Relaxed surfaces of Cu8TeAs15O48 (C2)

Miller indices refer to the conventional cell with roughly a = 9.8 Å, b = 16.4 Å, c = 9.1 Å, beta = 95.3°. A slab's termination, or an adsorbate's site, needn't be the most stable one. Unless it was free, the lattice is the bulk crystal's, which may come from another functional.

A (001) slab (15 As, 8 Cu, 48 O and 1 Te atoms, net moment 7 μB), relaxed in RPBE with the first 28 atoms held:
72
Lattice="9.7943 0 0 -4.8971 8.6228 0 0 0 23.8351" pbc="T T F"
O 3.924 1.231 10.542
O 1.444 2.315 10.455
O 6.338 2.326 10.467
O -0.742 3.949 10.501
O 4.157 3.967 10.496
O 1.485 5.528 10.544
O 6.363 5.545 10.541
O -1.005 6.62 10.461
O 3.888 6.642 10.466
O -3.179 8.267 10.491
O 1.693 8.275 10.504
O 8.824 1.21 10.55
Cu 4.862 0 11.82
Cu 2.468 4.293 11.781
Cu 7.251 4.283 11.796
Cu 4.876 8.549 11.768
O -1.629 3.064 13.132
O -4.015 7.401 13.148
O 3.137 0.336 13.178
O 7.972 0.364 13.239
O 0.976 1.941 13.202
O 5.785 1.998 13.245
O 3.339 3.092 13.159
O 0.671 4.743 13.166
O 5.547 4.674 13.206
O 3.37 6.324 13.247
O 0.886 7.435 13.157
O -1.527 6.317 13.25
Cu 4.851 8.219 7.947
Cu 2.489 3.927 8.019
O 3.27 5.637 8.341
O 5.732 1.244 8.364
O 0.807 1.256 8.353
O 3.268 2.206 8.378
O 8.204 2.294 8.449
O 0.579 3.921 8.407
O 5.299 3.929 8.383
O -1.606 5.529 8.358
O 5.744 6.533 8.385
O 0.852 6.598 8.447
O -1.99 8.234 8.392
O 2.977 8.26 8.403
As 7.214 1.096 9.413
As 4.865 2.46 9.398
As -0.126 5.388 9.409
As -2.46 6.772 9.381
As 2.356 0.997 9.469
As -0.119 2.495 9.488
As 4.808 5.338 9.474
As 2.315 6.826 9.491
As 7.297 1.762 14.24
As 4.896 3.322 14.224
As 0.024 6.217 14.218
As -2.459 7.62 14.205
As 2.471 1.802 14.268
Te 0.027 3.246 14.282
As 4.838 6.172 14.301
As 2.502 7.539 14.306
O 1.92 0.393 15.276
O 6.692 0.362 15.343
O -1.007 1.975 15.309
O 3.986 2.09 15.309
O 4.388 4.708 15.323
O -0.675 4.763 15.349
O 1.494 6.342 15.26
O -3.374 6.435 15.316
O 1.605 3.047 15.363
O 6.419 3.004 15.367
O -0.917 7.374 15.358
O 3.975 7.39 15.354
Cu -2.616 4.722 15.734
Cu 4.827 0.403 15.823

A (001) slab (15 As, 8 Cu, 48 O and 1 Te atoms, net moment 7 μB), relaxed in RPBE with the first 34 atoms held:
72
Lattice="9.7943 0 0 -4.8971 8.6228 0 0 0 23.8351" pbc="T T F"
Cu 4.827 0.403 6.762
Cu -2.616 4.722 6.851
O 6.692 0.362 7.243
O 1.605 3.047 7.222
O 6.419 3.004 7.218
O -0.675 4.763 7.237
O -0.917 7.374 7.227
O 3.975 7.39 7.231
O 1.92 0.393 7.309
O -1.007 1.975 7.276
O 3.986 2.09 7.276
O 4.388 4.708 7.263
O 1.494 6.342 7.326
O -3.374 6.435 7.269
As 2.471 1.802 8.318
As 7.297 1.762 8.345
Te 0.027 3.246 8.303
As 4.838 6.172 8.284
As 2.502 7.539 8.279
As 4.896 3.322 8.361
As 0.024 6.217 8.367
As -2.459 7.62 8.38
O 7.972 0.364 9.346
O 5.785 1.998 9.34
O -1.527 6.317 9.335
O 3.37 6.324 9.338
O 3.137 0.336 9.407
O 0.976 1.941 9.383
O 3.339 3.092 9.426
O 0.671 4.743 9.419
O 5.547 4.674 9.379
O -4.015 7.401 9.437
O 0.886 7.435 9.428
O -1.629 3.064 9.453
Cu 9.663 0.009 10.743
Cu 2.371 4.401 10.722
Cu 7.14 4.263 10.821
Cu -0.135 8.603 10.79
O 8.669 1.283 12.012
O -0.871 4.033 12.047
O 1.348 5.608 12.009
O 1.546 8.385 12.041
O 3.745 1.227 12.065
O 1.302 2.366 12.134
O 6.148 2.46 12.069
O 3.846 4.024 12.062
O 6.185 5.513 12.087
O -1.191 6.702 12.051
O 3.75 6.739 12.138
O -3.473 8.284 12.054
As 2.137 1.013 13.086
As 7.066 1.207 13.121
As -0.267 2.575 13.085
As 4.589 5.384 13.092
As -0.268 5.478 13.118
As 2.151 6.924 13.072
As 4.653 2.475 13.151
As -2.657 6.775 13.164
O 8.031 2.41 14.093
O 0.451 4.003 14.134
O 0.665 6.714 14.08
O -2.219 8.248 14.144
O 2.813 8.354 14.147
O 0.612 1.312 14.222
O 5.584 1.316 14.174
O 3.074 2.2 14.201
O 4.999 3.955 14.19
O -1.745 5.581 14.177
O 3.067 5.72 14.237
O 5.561 6.533 14.202
Cu 2.392 3.964 14.49
Cu 4.694 8.249 14.583

A (001) slab with O added as an adsorbate (15 As, 8 Cu, 49 O and 1 Te atoms, net moment 7 μB), relaxed in RPBE with the first 38 atoms held:
73
Lattice="9.7943 0 0 -4.8971 8.6228 0 0 0 23.8351" pbc="T T F"
Cu 4.851 8.219 6.697
Cu 2.489 3.927 6.769
O 5.732 1.244 7.114
O 0.807 1.256 7.103
O 3.268 2.206 7.128
O 5.299 3.929 7.133
O -1.606 5.529 7.108
O 3.27 5.637 7.091
O 5.744 6.533 7.135
O -1.99 8.234 7.142
O 8.204 2.294 7.199
O 0.579 3.921 7.157
O 0.852 6.598 7.197
O 2.977 8.26 7.153
As 4.865 2.46 8.148
As -2.46 6.772 8.131
As 2.356 0.997 8.219
As 7.214 1.096 8.163
As -0.119 2.495 8.238
As 4.808 5.338 8.224
As -0.126 5.388 8.159
As 2.315 6.826 8.241
O 1.444 2.315 9.205
O 6.338 2.326 9.217
O 4.157 3.967 9.246
O -1.005 6.62 9.211
O 3.888 6.642 9.216
O -3.179 8.267 9.241
O 3.924 1.231 9.292
O 8.824 1.21 9.3
O -0.742 3.949 9.251
O 1.485 5.528 9.294
O 6.363 5.545 9.291
O 1.693 8.275 9.254
Cu 2.468 4.293 10.531
Cu 7.251 4.283 10.546
Cu 4.876 8.549 10.518
Cu 4.862 0 10.57
O 8.106 0.295 11.908
O -1.59 3.104 11.935
O 3.298 3.131 11.926
O 3.137 0.431 12.037
O 0.918 1.995 12.04
O 5.644 4.688 11.999
O 0.648 4.836 12.038
O 3.414 6.238 12.029
O -3.959 7.433 12.025
O 0.935 7.489 12.004
O -1.499 6.407 12.139
O 5.881 2.113 12.342
As 7.514 1.633 12.883
As 4.735 3.416 12.925
As 2.417 1.787 13.115
Te 0.036 3.372 13.128
As 4.948 6.197 13.09
As 0.024 6.326 13.12
As 2.541 7.454 13.086
As -2.412 7.67 13.112
O 6.853 0.366 14.029
O 1.857 0.418 14.144
O 3.976 2.134 14.063
O 4.436 4.699 14.112
O -3.311 6.372 14.15
O 1.528 6.365 14.123
O 4.02 7.365 14.128
O -1.107 2.115 14.15
O 1.596 3.075 14.21
O -0.673 4.844 14.228
O -0.841 7.575 14.216
Cu 5.049 0.621 14.946
Cu -2.565 4.71 15.012
O 6.325 3.067 15.401
O 5.91 2.045 16.115

A (001) slab with O added as an adsorbate (15 As, 8 Cu, 49 O and 1 Te atoms, net moment 9 μB), relaxed in RPBE with the first 34 atoms held:
73
Lattice="9.7943 0 0 -4.8971 8.6228 0 0 0 23.8351" pbc="T T F"
Cu 4.827 0.403 6.762
Cu -2.616 4.722 6.851
O 6.692 0.362 7.243
O 1.605 3.047 7.222
O 6.419 3.004 7.218
O -0.675 4.763 7.237
O -0.917 7.374 7.227
O 3.975 7.39 7.231
O 1.92 0.393 7.309
O -1.007 1.975 7.276
O 3.986 2.09 7.276
O 4.388 4.708 7.263
O 1.494 6.342 7.326
O -3.374 6.435 7.269
As 2.471 1.802 8.318
As 7.297 1.762 8.345
Te 0.027 3.246 8.303
As 4.838 6.172 8.284
As 2.502 7.539 8.279
As 4.896 3.322 8.361
As 0.024 6.217 8.367
As -2.459 7.62 8.38
O 7.972 0.364 9.346
O 5.785 1.998 9.34
O -1.527 6.317 9.335
O 3.37 6.324 9.338
O 3.137 0.336 9.407
O 0.976 1.941 9.383
O 3.339 3.092 9.426
O 0.671 4.743 9.419
O 5.547 4.674 9.379
O -4.015 7.401 9.437
O 0.886 7.435 9.428
O -1.629 3.064 9.453
Cu 2.4 4.396 10.734
Cu -0.111 8.603 10.802
Cu 4.801 8.611 10.772
Cu 7.156 4.236 10.853
O 3.809 1.259 12.046
O 8.71 1.287 11.992
O 1.388 5.598 12.006
O -1.138 6.672 12.029
O -3.362 8.28 12.008
O 1.573 8.396 12.032
O 1.358 2.354 12.138
O 6.219 2.494 12.074
O -0.819 4.009 12.063
O 3.898 4.038 12.067
O 6.221 5.525 12.088
O 3.767 6.738 12.094
As 2.205 0.997 13.082
As 7.121 1.205 13.122
As -0.204 2.544 13.091
As 4.707 2.511 13.139
As 4.628 5.437 13.087
As -0.231 5.46 13.119
As -2.604 6.804 13.147
As 2.186 6.933 13.061
O 8.102 2.385 14.108
O 0.515 3.979 14.143
O 0.703 6.703 14.072
O 5.576 6.671 14.131
O -2.084 8.252 14.103
O 2.872 8.348 14.098
O 0.662 1.207 14.162
O 5.636 1.348 14.165
O 3.127 2.209 14.193
O 5.029 4.001 14.199
O -1.72 5.581 14.165
O 3.109 5.744 14.226
Cu 2.469 3.972 14.474
Cu 4.661 8.288 15.058
O 4.694 8.234 16.785

A (001) slab with O added as an adsorbate (15 As, 8 Cu, 49 O and 1 Te atoms, net moment 5 μB), relaxed in RPBE with the first 34 atoms held:
73
Lattice="9.7943 0 0 -4.8971 8.6228 0 0 0 23.8351" pbc="T T F"
Cu 4.827 0.403 6.762
Cu -2.616 4.722 6.851
O 6.692 0.362 7.243
O 1.605 3.047 7.222
O 6.419 3.004 7.218
O -0.675 4.763 7.237
O -0.917 7.374 7.227
O 3.975 7.39 7.231
O 1.92 0.393 7.309
O -1.007 1.975 7.276
O 3.986 2.09 7.276
O 4.388 4.708 7.263
O 1.494 6.342 7.326
O -3.374 6.435 7.269
As 2.471 1.802 8.318
As 7.297 1.762 8.345
Te 0.027 3.246 8.303
As 4.838 6.172 8.284
As 2.502 7.539 8.279
As 4.896 3.322 8.361
As 0.024 6.217 8.367
As -2.459 7.62 8.38
O 7.972 0.364 9.346
O 5.785 1.998 9.34
O -1.527 6.317 9.335
O 3.37 6.324 9.338
O 3.137 0.336 9.407
O 0.976 1.941 9.383
O 3.339 3.092 9.426
O 0.671 4.743 9.419
O 5.547 4.674 9.379
O -4.015 7.401 9.437
O 0.886 7.435 9.428
O -1.629 3.064 9.453
Cu 9.608 0.05 10.725
Cu 2.348 4.434 10.691
Cu 4.679 0.03 10.775
Cu 7.056 4.352 10.765
O 8.502 1.271 12.032
O -1.102 4.082 12.005
O 3.837 4.151 12.017
O 6.127 5.715 12.022
O 3.589 1.416 12.091
O 1.101 2.467 12.121
O 6.013 2.456 12.051
O -1.207 6.846 12.12
O 3.64 6.832 12.1
O -3.51 8.429 12.06
O 1.183 5.653 12.208
O 1.32 8.374 12.157
As 2.044 1.217 13.121
As -0.462 2.544 13.072
As -0.529 5.433 13.083
As 4.598 5.483 13.06
As -2.758 7.008 13.149
As 2.147 6.98 13.089
As 6.842 1.25 13.165
As 4.521 2.662 13.151
O 7.854 2.415 14.108
O 0.098 3.987 14.131
O 5.13 4.095 14.09
O 0.494 1.379 14.229
O 5.368 1.431 14.204
O 2.896 2.585 14.163
O -1.932 5.722 14.167
O 3.113 5.75 14.206
O 5.489 6.737 14.153
O 2.627 8.403 14.204
O -2.248 8.451 14.15
O 0.606 6.608 14.467
Cu 1.942 4.275 14.719
Cu 4.512 8.348 14.696
O 1.043 5.841 15.503

A (001) slab (15 As, 8 Cu, 48 O and 1 Te atoms, net moment 7 μB), relaxed in RPBE with the first 34 atoms held:
72
Lattice="9.7943 0 0 -4.8971 8.6228 0 0 0 23.8351" pbc="T T F"
Cu 4.827 0.403 6.762
Cu -2.616 4.722 6.851
O 6.692 0.362 7.243
O 1.605 3.047 7.222
O 6.419 3.004 7.218
O -0.675 4.763 7.237
O -0.917 7.374 7.227
O 3.975 7.39 7.231
O 1.92 0.393 7.309
O -1.007 1.975 7.276
O 3.986 2.09 7.276
O 4.388 4.708 7.263
O 1.494 6.342 7.326
O -3.374 6.435 7.269
As 2.471 1.802 8.318
As 7.297 1.762 8.345
Te 0.027 3.246 8.303
As 4.838 6.172 8.284
As 2.502 7.539 8.279
As 4.896 3.322 8.361
As 0.024 6.217 8.367
As -2.459 7.62 8.38
O 7.972 0.364 9.346
O 5.785 1.998 9.34
O -1.527 6.317 9.335
O 3.37 6.324 9.338
O 3.137 0.336 9.407
O 0.976 1.941 9.383
O 3.339 3.092 9.426
O 0.671 4.743 9.419
O 5.547 4.674 9.379
O -4.015 7.401 9.437
O 0.886 7.435 9.428
O -1.629 3.064 9.453
Cu 2.398 4.387 10.728
Cu 7.143 4.288 10.817
Cu -0.16 8.612 10.797
Cu 4.771 8.611 10.753
O 8.629 1.198 12.018
O 3.714 1.337 12.043
O 6.145 2.395 12.033
O -0.948 4.002 12.043
O 3.933 4.078 12.035
O 6.232 5.625 12.035
O -3.39 8.329 12.036
O 1.23 2.385 12.138
O 1.383 5.508 12.059
O -1.097 6.721 12.06
O 1.459 8.306 12.089
O 3.76 6.772 12.159
As 2.162 1.096 13.091
As 6.956 1.144 13.14
As -0.351 2.486 13.074
As 4.653 2.585 13.124
As -0.317 5.408 13.121
As 4.69 5.425 13.092
As -2.598 6.893 13.135
As 2.167 6.861 13.096
O 7.969 2.309 14.1
O 3.034 2.446 14.147
O 5.238 4.014 14.091
O -2.085 8.353 14.105
O 0.603 1.225 14.201
O 5.478 1.346 14.166
O 0.243 3.89 14.18
O -1.769 5.64 14.163
O 0.739 6.494 14.174
O 5.648 6.664 14.173
O 2.672 8.313 14.198
O 3.221 5.687 14.262
Cu 2.101 4.145 14.514
Cu 4.572 8.21 14.594

A (001) slab with O2H added as an adsorbate (15 As, 8 Cu, 1 H, 50 O and 1 Te atoms, net moment 7.9 μB), relaxed in RPBE with the first 34 atoms held:
75
Lattice="9.7943 0 0 -4.8971 8.6228 0 0 0 23.8351" pbc="T T F"
Cu 4.827 0.403 6.762
Cu -2.616 4.722 6.851
O 6.692 0.362 7.243
O 1.605 3.047 7.222
O 6.419 3.004 7.218
O -0.675 4.763 7.237
O -0.917 7.374 7.227
O 3.975 7.39 7.231
O 1.92 0.393 7.309
O -1.007 1.975 7.276
O 3.986 2.09 7.276
O 4.388 4.708 7.263
O 1.494 6.342 7.326
O -3.374 6.435 7.269
As 2.471 1.802 8.318
As 7.297 1.762 8.345
Te 0.027 3.246 8.303
As 4.838 6.172 8.284
As 2.502 7.539 8.279
As 4.896 3.322 8.361
As 0.024 6.217 8.367
As -2.459 7.62 8.38
O 7.972 0.364 9.346
O 5.785 1.998 9.34
O -1.527 6.317 9.335
O 3.37 6.324 9.338
O 3.137 0.336 9.407
O 0.976 1.941 9.383
O 3.339 3.092 9.426
O 0.671 4.743 9.419
O 5.547 4.674 9.379
O -4.015 7.401 9.437
O 0.886 7.435 9.428
O -1.629 3.064 9.453
Cu 2.38 4.401 10.727
Cu 7.121 4.288 10.798
Cu -0.154 8.621 10.76
Cu 4.782 8.612 10.754
O 1.351 5.584 12.041
O -3.426 8.314 12.038
O 1.513 8.362 12.011
O 3.76 1.278 12.056
O 8.618 1.344 12.09
O 1.318 2.387 12.101
O 6.182 2.469 12.082
O -0.891 4.019 12.102
O 3.886 4.047 12.074
O 6.194 5.558 12.084
O -1.173 6.701 12.05
O 3.738 6.746 12.13
As 2.171 1.041 13.087
As 6.993 1.132 13.068
As 4.652 2.546 13.145
As -0.195 2.591 13.073
As 4.62 5.429 13.109
As -0.281 5.491 13.138
As 2.164 6.904 13.093
As -2.651 6.83 13.154
O 0.675 6.705 14.103
O -2.158 8.292 14.126
O 2.775 8.376 14.117
O 0.617 1.317 14.184
O 5.565 1.339 14.165
O 3.087 2.265 14.189
O 7.978 2.503 14.161
O 0.426 4.002 14.17
O 5.089 4.003 14.177
O -1.757 5.624 14.188
O 5.566 6.647 14.165
O 3.102 5.742 14.26
Cu 2.348 4.002 14.564
Cu 4.662 8.241 14.946
H 8.092 2.305 15.113
O 9.212 0.159 16.798
O 8.642 1.249 17.078

A (001) slab with O2H added as an adsorbate (15 As, 8 Cu, 1 H, 50 O and 1 Te atoms, net moment 7.7 μB), relaxed in RPBE with the first 34 atoms held:
75
Lattice="9.7943 0 0 -4.8971 8.6228 0 0 0 23.8351" pbc="T T F"
Cu 4.827 0.403 6.762
Cu -2.616 4.722 6.851
O 6.692 0.362 7.243
O 1.605 3.047 7.222
O 6.419 3.004 7.218
O -0.675 4.763 7.237
O -0.917 7.374 7.227
O 3.975 7.39 7.231
O 1.92 0.393 7.309
O -1.007 1.975 7.276
O 3.986 2.09 7.276
O 4.388 4.708 7.263
O 1.494 6.342 7.326
O -3.374 6.435 7.269
As 2.471 1.802 8.318
As 7.297 1.762 8.345
Te 0.027 3.246 8.303
As 4.838 6.172 8.284
As 2.502 7.539 8.279
As 4.896 3.322 8.361
As 0.024 6.217 8.367
As -2.459 7.62 8.38
O 7.972 0.364 9.346
O 5.785 1.998 9.34
O -1.527 6.317 9.335
O 3.37 6.324 9.338
O 3.137 0.336 9.407
O 0.976 1.941 9.383
O 3.339 3.092 9.426
O 0.671 4.743 9.419
O 5.547 4.674 9.379
O -4.015 7.401 9.437
O 0.886 7.435 9.428
O -1.629 3.064 9.453
Cu 2.434 4.386 10.735
Cu 4.769 8.616 10.725
Cu 7.177 4.243 10.8
Cu -0.084 8.609 10.786
O 8.757 1.247 12.011
O 6.266 5.537 12.038
O 1.441 5.569 12.03
O 3.854 1.263 12.081
O 1.388 2.37 12.1
O 6.274 2.452 12.067
O -0.793 3.995 12.065
O 3.971 4.027 12.081
O -1.071 6.679 12.053
O 3.826 6.734 12.121
O -3.211 8.268 12.115
O 1.601 8.363 12.052
As 2.266 1.1 13.07
As 7.145 1.169 13.126
As -0.177 2.529 13.085
As -0.182 5.43 13.124
As 4.686 5.419 13.11
As -2.576 6.742 13.088
As 2.239 6.907 13.084
As 4.784 2.551 13.152
O 8.15 2.335 14.119
O 0.759 6.651 14.103
O 5.68 6.652 14.135
O 2.871 8.325 14.135
O 0.774 1.248 14.18
O 5.67 1.35 14.18
O 3.191 2.27 14.199
O 0.496 3.96 14.157
O 5.215 4.014 14.167
O -1.685 5.577 14.16
O 3.194 5.719 14.249
O -1.883 8.264 14.152
Cu 2.396 3.994 14.574
Cu 4.648 8.282 14.976
H -2.016 8.266 15.121
O -4.402 8.215 16.75
O -3.164 8.186 16.989

A (001) slab with O2H added as an adsorbate (15 As, 8 Cu, 1 H, 50 O and 1 Te atoms, net moment 8 μB), relaxed in RPBE with the first 38 atoms held:
75
Lattice="9.7943 0 0 -4.8971 8.6228 0 0 0 23.8351" pbc="T T F"
Cu 4.851 8.219 6.697
Cu 2.489 3.927 6.769
O 5.732 1.244 7.114
O 0.807 1.256 7.103
O 3.268 2.206 7.128
O 5.299 3.929 7.133
O -1.606 5.529 7.108
O 3.27 5.637 7.091
O 5.744 6.533 7.135
O -1.99 8.234 7.142
O 8.204 2.294 7.199
O 0.579 3.921 7.157
O 0.852 6.598 7.197
O 2.977 8.26 7.153
As 4.865 2.46 8.148
As -2.46 6.772 8.131
As 2.356 0.997 8.219
As 7.214 1.096 8.163
As -0.119 2.495 8.238
As 4.808 5.338 8.224
As -0.126 5.388 8.159
As 2.315 6.826 8.241
O 1.444 2.315 9.205
O 6.338 2.326 9.217
O 4.157 3.967 9.246
O -1.005 6.62 9.211
O 3.888 6.642 9.216
O -3.179 8.267 9.241
O 3.924 1.231 9.292
O 8.824 1.21 9.3
O -0.742 3.949 9.251
O 1.485 5.528 9.294
O 6.363 5.545 9.291
O 1.693 8.275 9.254
Cu 2.468 4.293 10.531
Cu 7.251 4.283 10.546
Cu 4.876 8.549 10.518
Cu 4.862 0 10.57
O 3.216 0.349 11.888
O 8.046 0.29 11.95
O 1.017 1.933 11.892
O -1.602 3.06 11.923
O 3.404 3.094 11.929
O 0.68 4.718 11.917
O 3.403 6.204 11.937
O -3.977 7.381 11.904
O 0.918 7.422 11.888
O 5.849 1.941 12.022
O 5.721 4.625 11.962
O -1.517 6.287 12.022
As -2.413 7.626 12.939
As 7.377 1.675 12.983
As 2.53 1.782 12.987
Te 0.076 3.216 13.022
As 4.956 3.257 12.965
As 4.901 6.126 13.003
As 0.051 6.204 12.958
As 2.54 7.465 13.004
O 6.771 0.291 14.041
O 1.923 0.386 13.97
O -0.931 1.914 14.048
O 4.051 1.992 14.017
O 4.476 4.655 14.042
O 1.529 6.3 13.987
O 1.662 3.022 14.088
O -0.625 4.749 14.102
O -3.324 6.428 14.058
O 4.01 7.308 14.052
O -0.86 7.437 14.063
O 6.491 2.935 14.186
Cu -2.573 4.716 14.402
Cu 4.912 0.291 14.93
H 6.268 2.462 15.672
O 5.369 1.056 16.599
O 6.109 2.176 16.66

A (001) slab (15 As, 8 Cu, 48 O and 1 Te atoms, net moment 5.7 μB), relaxed in RPBE with the first 38 atoms held:
72
Lattice="9.7943 0 0 -4.8971 8.6228 0 0 0 23.8351" pbc="T T F"
Cu 4.851 8.219 6.697
Cu 2.489 3.927 6.769
O 5.732 1.244 7.114
O 0.807 1.256 7.103
O 3.268 2.206 7.128
O 5.299 3.929 7.133
O -1.606 5.529 7.108
O 3.27 5.637 7.091
O 5.744 6.533 7.135
O -1.99 8.234 7.142
O 8.204 2.294 7.199
O 0.579 3.921 7.157
O 0.852 6.598 7.197
O 2.977 8.26 7.153
As 4.865 2.46 8.148
As -2.46 6.772 8.131
As 2.356 0.997 8.219
As 7.214 1.096 8.163
As -0.119 2.495 8.238
As 4.808 5.338 8.224
As -0.126 5.388 8.159
As 2.315 6.826 8.241
O 1.444 2.315 9.205
O 6.338 2.326 9.217
O 4.157 3.967 9.246
O -1.005 6.62 9.211
O 3.888 6.642 9.216
O -3.179 8.267 9.241
O 3.924 1.231 9.292
O 8.824 1.21 9.3
O -0.742 3.949 9.251
O 1.485 5.528 9.294
O 6.363 5.545 9.291
O 1.693 8.275 9.254
Cu 2.468 4.293 10.531
Cu 7.251 4.283 10.546
Cu 4.876 8.549 10.518
Cu 4.862 0 10.57
O 8.027 0.27 11.945
O 3.241 0.361 11.922
O 1.019 1.928 11.893
O -1.606 3.029 11.884
O 3.398 3.115 11.938
O 5.721 4.629 11.93
O 0.651 4.709 11.916
O 3.408 6.189 11.935
O -3.973 7.399 11.912
O 0.905 7.413 11.904
O 5.812 1.894 12.007
O -1.526 6.299 12.021
As 4.982 3.265 12.95
As 7.36 1.672 12.968
As 2.52 1.809 12.997
Te 0.047 3.202 13.015
As 4.91 6.144 12.997
As 0.034 6.181 12.971
As 2.53 7.442 12.998
As -2.402 7.634 12.959
O 1.947 0.401 13.992
O -0.941 1.887 14.026
O 4.538 4.673 14.048
O 1.529 6.264 13.978
O 4 7.307 14.045
O 6.776 0.275 14.062
O 4.025 2.075 14.056
O 6.487 2.921 14.106
O 1.632 3.035 14.088
O -0.683 4.72 14.09
O -3.325 6.443 14.065
O -0.864 7.387 14.105
Cu -2.652 4.691 14.419
Cu 4.921 0.403 14.572
